Relaxed structures: P-4m2 Si3Ge(112) [diamond structure (110)] on F-43m SiC(110)

1 cell of Si3Ge(112) on 3 of SiC(110), with [1-10] along [1-1-2]; the film is strained by −2.6% and −2.8% in the plane and +1.8% along its normal. The learned potential PET-MAD placed the film on the substrate, for up to three pairs of terminations. DFT then relaxed up to 6 Å on each side of the interface, with the rest of the substrate held and the rest of the film rigid, and the same atoms of each slab alone.

The strained slab of P-4m2 Si3Ge(112) [diamond structure (110)] alone (Ge12H4Si36), relaxed in r2SCAN+rVV10:
52
Lattice="3.0762 4.3503 0 -6.1523 4.3503 0 0 0 38.4" pbc="T T F"
Ge 2.279 4.911 7.517
Si -3.821 2.897 7.749
Si -1.613 2.62 8.401
Si -4.746 4.911 8.431
Si -1.406 6.317 9.826
Ge -0.599 4.098 9.925
Si 1.773 4.207 9.866
Si -3.725 6.322 9.962
Si -0.628 0.858 11.89
Ge -3.719 3.003 11.864
Si -1.362 3.051 11.937
Si -4.465 5.243 11.918
Si -0.624 4.118 13.879
Si 1.685 4.186 13.87
Ge -3.698 6.316 13.888
Si -1.35 6.308 13.895
Si -1.384 3.094 15.844
Ge -0.614 0.873 15.862
Si -3.693 3.025 15.852
Si -4.419 5.215 15.868
Ge -0.607 4.13 17.835
Si 1.741 4.122 17.842
Si -3.686 6.283 17.826
Si -1.376 6.351 17.817
Si -0.602 0.84 19.799
Ge -3.676 3.038 19.809
Si -1.328 3.029 19.815
Si -4.445 5.259 19.791
Si -0.595 4.097 21.773
Si 1.714 4.166 21.764
Ge -3.669 6.295 21.782
Si -1.321 6.287 21.789
Si -3.664 3.005 23.746
Si -1.355 3.073 23.738
Ge -0.586 0.852 23.756
Si -4.39 5.194 23.762
Ge -0.591 4.113 25.726
Si 1.757 4.112 25.734
Si -3.666 6.272 25.71
Si -1.358 6.329 25.699
Si -0.589 0.835 27.674
Ge -3.678 3.014 27.697
Si -1.325 3.026 27.704
Si -4.428 5.245 27.669
Si -0.576 4.092 29.642
Si 1.732 4.167 29.637
Ge -3.675 6.296 29.656
Si -1.336 6.27 29.671
H -1.072 3.339 30.833
H 2.259 4.917 30.815
H -0.794 7.024 30.839
H -4.249 5.529 30.857
